Relaxed surfaces of KMo2Ta2N16Si8 (Amm2)

Miller indices refer to the conventional cell with roughly a = 12.1 Å, b = 5.8 Å, c = 10.1 Å. A slab's termination, or an adsorbate's site, needn't be the most stable one. Unless it was free, the lattice is the bulk crystal's, which may come from another functional.

A (100) slab with O added as an adsorbate (2 K, 4 Mo, 32 N, 1 O, 16 Si and 4 Ta atoms), relaxed in r2SCAN with the first 41 atoms held:
59
Lattice="5.824 0 0 0.0066 10.0912 0 0 0 27.7031" pbc="T T F"
K 5.827 6.727 6.815
N 1.456 2.527 9.059
N 4.368 2.528 9.057
N 2.915 5.056 9.071
N 5.825 5.064 9.058
N 1.448 7.561 9.052
N 4.383 7.56 9.055
N 2.916 10.086 9.051
N 5.83 10.082 9.058
Si 1.455 0.844 9.597
Si 4.367 0.843 9.6
Si 0.002 3.356 9.614
Si 2.911 3.359 9.609
Si 2.917 8.417 9.617
Si 1.468 5.881 9.665
Si 4.361 5.882 9.662
Si 5.826 8.427 9.651
N 1.451 0.842 11.319
N 4.376 0.835 11.316
N 0.01 3.374 11.327
N 2.91 3.374 11.329
N 2.923 8.392 11.325
N 5.826 8.401 11.35
N 1.465 5.884 11.357
N 4.37 5.89 11.36
Mo 1.461 2.521 12.588
Ta 4.377 2.52 12.584
Ta 0.009 5.04 12.622
Mo 2.92 5.043 12.614
Ta 1.468 7.566 12.62
Mo 4.376 7.567 12.615
Mo 0.011 10.089 12.59
Ta 2.924 10.086 12.581
N 1.455 0.845 13.843
N 4.374 0.839 13.847
N 0.008 3.346 13.878
N 2.911 3.356 13.853
N 1.468 5.881 13.887
N 4.366 5.888 13.884
N 2.925 8.419 13.876
N 5.825 8.42 13.874
Si 1.487 0.874 15.523
Si 4.328 0.876 15.538
Si 2.912 3.38 15.573
Si 5.823 3.366 15.593
Si 1.46 5.876 15.606
Si 4.367 5.877 15.61
Si 5.826 8.345 15.581
Si 2.917 8.397 15.585
N 0.003 0.012 16.146
N 2.904 0.014 16.127
N 1.467 2.516 16.138
N 4.354 2.522 16.136
N 2.913 5.037 16.141
N 5.824 5.037 16.146
N 1.462 7.564 16.142
N 4.367 7.563 16.141
O 0.061 0.116 17.59
K 2.328 0.949 18.61

A (100) slab with O added as an adsorbate (2 K, 4 Mo, 32 N, 1 O, 16 Si and 4 Ta atoms), relaxed in r2SCAN with the first 41 atoms held:
59
Lattice="5.824 0 0 0.0066 10.0912 0 0 0 27.7031" pbc="T T F"
K 5.827 6.727 6.815
N 1.456 2.527 9.059
N 4.368 2.528 9.057
N 2.915 5.056 9.071
N 5.825 5.064 9.058
N 1.448 7.561 9.052
N 4.383 7.56 9.055
N 2.916 10.086 9.051
N 5.83 10.082 9.058
Si 1.455 0.844 9.597
Si 4.367 0.843 9.6
Si 0.002 3.356 9.614
Si 2.911 3.359 9.609
Si 2.917 8.417 9.617
Si 1.468 5.881 9.665
Si 4.361 5.882 9.662
Si 5.826 8.427 9.651
N 1.451 0.842 11.319
N 4.376 0.835 11.316
N 0.01 3.374 11.327
N 2.91 3.374 11.329
N 2.923 8.392 11.325
N 5.826 8.401 11.35
N 1.465 5.884 11.357
N 4.37 5.89 11.36
Mo 1.461 2.521 12.588
Ta 4.377 2.52 12.584
Ta 0.009 5.04 12.622
Mo 2.92 5.043 12.614
Ta 1.468 7.566 12.62
Mo 4.376 7.567 12.615
Mo 0.011 10.089 12.59
Ta 2.924 10.086 12.581
N 1.455 0.845 13.843
N 4.374 0.839 13.847
N 0.008 3.346 13.878
N 2.911 3.356 13.853
N 1.468 5.881 13.887
N 4.366 5.888 13.884
N 2.925 8.419 13.876
N 5.825 8.42 13.874
Si 1.45 0.834 15.538
Si 4.372 0.781 15.545
Si 0.046 3.402 15.572
Si 2.878 3.406 15.55
Si 1.462 5.9 15.605
Si 4.371 5.892 15.609
Si 0.006 8.401 15.597
Si 2.916 8.401 15.593
N 0.009 0.002 16.125
N 2.901 0.01 16.137
N 1.467 2.519 16.129
N 2.913 5.045 16.139
N 0.008 5.05 16.147
N 1.461 7.575 16.145
N 4.373 7.572 16.139
N 4.369 2.514 16.151
O 4.334 2.439 17.597
K 2.146 1.654 18.628

A (100) slab with O added as an adsorbate (2 K, 4 Mo, 32 N, 1 O, 16 Si and 4 Ta atoms), relaxed in r2SCAN with the first 41 atoms held:
59
Lattice="5.824 0 0 0.0066 10.0912 0 0 0 27.7031" pbc="T T F"
K 5.827 6.727 6.815
N 1.456 2.527 9.059
N 4.368 2.528 9.057
N 2.915 5.056 9.071
N 5.825 5.064 9.058
N 1.448 7.561 9.052
N 4.383 7.56 9.055
N 2.916 10.086 9.051
N 5.83 10.082 9.058
Si 1.455 0.844 9.597
Si 4.367 0.843 9.6
Si 0.002 3.356 9.614
Si 2.911 3.359 9.609
Si 2.917 8.417 9.617
Si 1.468 5.881 9.665
Si 4.361 5.882 9.662
Si 5.826 8.427 9.651
N 1.451 0.842 11.319
N 4.376 0.835 11.316
N 0.01 3.374 11.327
N 2.91 3.374 11.329
N 2.923 8.392 11.325
N 5.826 8.401 11.35
N 1.465 5.884 11.357
N 4.37 5.89 11.36
Mo 1.461 2.521 12.588
Ta 4.377 2.52 12.584
Ta 0.009 5.04 12.622
Mo 2.92 5.043 12.614
Ta 1.468 7.566 12.62
Mo 4.376 7.567 12.615
Mo 0.011 10.089 12.59
Ta 2.924 10.086 12.581
N 1.455 0.845 13.843
N 4.374 0.839 13.847
N 0.008 3.346 13.878
N 2.911 3.356 13.853
N 1.468 5.881 13.887
N 4.366 5.888 13.884
N 2.925 8.419 13.876
N 5.825 8.42 13.874
Si 4.369 0.841 15.531
Si 1.442 0.857 15.533
Si 0.009 3.351 15.588
Si 2.91 3.364 15.559
Si 4.383 5.792 15.577
Si 1.46 5.884 15.597
Si 0.076 8.44 15.555
Si 2.912 8.422 15.71
N 4.45 7.52 16.041
N 5.823 0.013 16.127
N 2.892 0.073 16.112
N 2.917 5.026 16.146
N 1.435 7.557 16.127
N 1.466 2.513 16.154
N 4.362 2.511 16.151
N 0.014 5.012 16.153
O 3.755 7.986 17.264
K 2.973 1.457 18.425

A (100) slab (2 K, 4 Mo, 32 N, 16 Si and 4 Ta atoms), relaxed in r2SCAN with the first 41 atoms held:
58
Lattice="5.824 0 0 0.0066 10.0912 0 0 0 27.7031" pbc="T T F"
K 5.827 6.727 6.815
N 1.456 2.527 9.059
N 4.368 2.528 9.057
N 2.915 5.056 9.071
N 5.825 5.064 9.058
N 1.448 7.561 9.052
N 4.383 7.56 9.055
N 2.916 10.086 9.051
N 5.83 10.082 9.058
Si 1.455 0.844 9.597
Si 4.367 0.843 9.6
Si 0.002 3.356 9.614
Si 2.911 3.359 9.609
Si 2.917 8.417 9.617
Si 1.468 5.881 9.665
Si 4.361 5.882 9.662
Si 5.826 8.427 9.651
N 1.451 0.842 11.319
N 4.376 0.835 11.316
N 0.01 3.374 11.327
N 2.91 3.374 11.329
N 2.923 8.392 11.325
N 5.826 8.401 11.35
N 1.465 5.884 11.357
N 4.37 5.89 11.36
Mo 1.461 2.521 12.588
Ta 4.377 2.52 12.584
Ta 0.009 5.04 12.622
Mo 2.92 5.043 12.614
Ta 1.468 7.566 12.62
Mo 4.376 7.567 12.615
Mo 0.011 10.089 12.59
Ta 2.924 10.086 12.581
N 1.455 0.845 13.843
N 4.374 0.839 13.847
N 0.008 3.346 13.878
N 2.911 3.356 13.853
N 1.468 5.881 13.887
N 4.366 5.888 13.884
N 2.925 8.419 13.876
N 5.825 8.42 13.874
Si 1.445 0.836 15.54
Si 4.377 0.835 15.539
Si 0.003 3.371 15.588
Si 2.912 3.38 15.553
Si 1.459 5.887 15.603
Si 4.371 5.889 15.606
Si 2.918 8.401 15.59
Si 5.827 8.404 15.594
N 0 0.01 16.133
N 2.91 0.018 16.145
N 1.468 2.513 16.148
N 2.915 5.036 16.146
N 1.46 7.573 16.147
N 4.372 7.572 16.145
N 4.358 2.514 16.151
N 5.825 5.04 16.153
K 2.904 1.673 18.386

A (100) slab (2 K, 4 Mo, 32 N, 16 Si and 4 Ta atoms), relaxed in HSE06+D4 with the first 41 atoms held:
58
Lattice="5.824 0 0 0.0066 10.0912 0 0 0 27.7031" pbc="T T F"
K 5.827 6.727 6.815
N 1.456 2.527 9.059
N 4.368 2.528 9.057
N 2.915 5.056 9.071
N 5.825 5.064 9.058
N 1.448 7.561 9.052
N 4.383 7.56 9.055
N 2.916 10.086 9.051
N 5.83 10.082 9.058
Si 1.455 0.844 9.597
Si 4.367 0.843 9.6
Si 0.002 3.356 9.614
Si 2.911 3.359 9.609
Si 2.917 8.417 9.617
Si 1.468 5.881 9.665
Si 4.361 5.882 9.662
Si 5.826 8.427 9.651
N 1.451 0.842 11.319
N 4.376 0.835 11.316
N 0.01 3.374 11.327
N 2.91 3.374 11.329
N 2.923 8.392 11.325
N 5.826 8.401 11.35
N 1.465 5.884 11.357
N 4.37 5.89 11.36
Mo 1.461 2.521 12.588
Ta 4.377 2.52 12.584
Ta 0.009 5.04 12.622
Mo 2.92 5.043 12.614
Ta 1.468 7.566 12.62
Mo 4.376 7.567 12.615
Mo 0.011 10.089 12.59
Ta 2.924 10.086 12.581
N 1.455 0.845 13.843
N 4.374 0.839 13.847
N 0.008 3.346 13.878
N 2.911 3.356 13.853
N 1.468 5.881 13.887
N 4.366 5.888 13.884
N 2.925 8.419 13.876
N 5.825 8.42 13.874
Si 1.443 0.838 15.534
Si 4.376 0.836 15.531
Si 2.91 3.382 15.545
Si 5.824 3.373 15.58
Si 1.456 5.89 15.596
Si 4.368 5.891 15.599
Si 2.915 8.403 15.583
Si 5.825 8.406 15.587
N 2.908 0.02 16.134
N 5.822 0.011 16.122
N 1.465 2.515 16.137
N 4.355 2.516 16.14
N 2.913 5.038 16.135
N 5.823 5.042 16.144
N 1.458 7.575 16.137
N 4.37 7.574 16.134
K 2.911 1.678 18.352

A (100) slab with O added as an adsorbate (2 K, 4 Mo, 32 N, 1 O, 16 Si and 4 Ta atoms), relaxed in HSE06+D4 with the first 41 atoms held:
59
Lattice="5.824 0 0 0.0066 10.0912 0 0 0 27.7031" pbc="T T F"
K 5.827 6.727 6.815
N 1.456 2.527 9.059
N 4.368 2.528 9.057
N 2.915 5.056 9.071
N 5.825 5.064 9.058
N 1.448 7.561 9.052
N 4.383 7.56 9.055
N 2.916 10.086 9.051
N 5.83 10.082 9.058
Si 1.455 0.844 9.597
Si 4.367 0.843 9.6
Si 0.002 3.356 9.614
Si 2.911 3.359 9.609
Si 2.917 8.417 9.617
Si 1.468 5.881 9.665
Si 4.361 5.882 9.662
Si 5.826 8.427 9.651
N 1.451 0.842 11.319
N 4.376 0.835 11.316
N 0.01 3.374 11.327
N 2.91 3.374 11.329
N 2.923 8.392 11.325
N 5.826 8.401 11.35
N 1.465 5.884 11.357
N 4.37 5.89 11.36
Mo 1.461 2.521 12.588
Ta 4.377 2.52 12.584
Ta 0.009 5.04 12.622
Mo 2.92 5.043 12.614
Ta 1.468 7.566 12.62
Mo 4.376 7.567 12.615
Mo 0.011 10.089 12.59
Ta 2.924 10.086 12.581
N 1.455 0.845 13.843
N 4.374 0.839 13.847
N 0.008 3.346 13.878
N 2.911 3.356 13.853
N 1.468 5.881 13.887
N 4.366 5.888 13.884
N 2.925 8.419 13.876
N 5.825 8.42 13.874
Si 1.447 0.835 15.529
Si 4.371 0.782 15.536
Si 2.875 3.407 15.541
Si 0.044 3.403 15.564
Si 1.46 5.901 15.598
Si 4.369 5.893 15.6
Si 2.914 8.401 15.586
Si 5.828 8.403 15.59
N 0.007 0.004 16.112
N 2.899 0.012 16.125
N 1.465 2.519 16.118
N 4.368 2.515 16.144
N 2.911 5.045 16.126
N 0.006 5.051 16.135
N 1.459 7.576 16.133
N 4.371 7.573 16.127
O 4.334 2.441 17.571
K 2.159 1.655 18.6
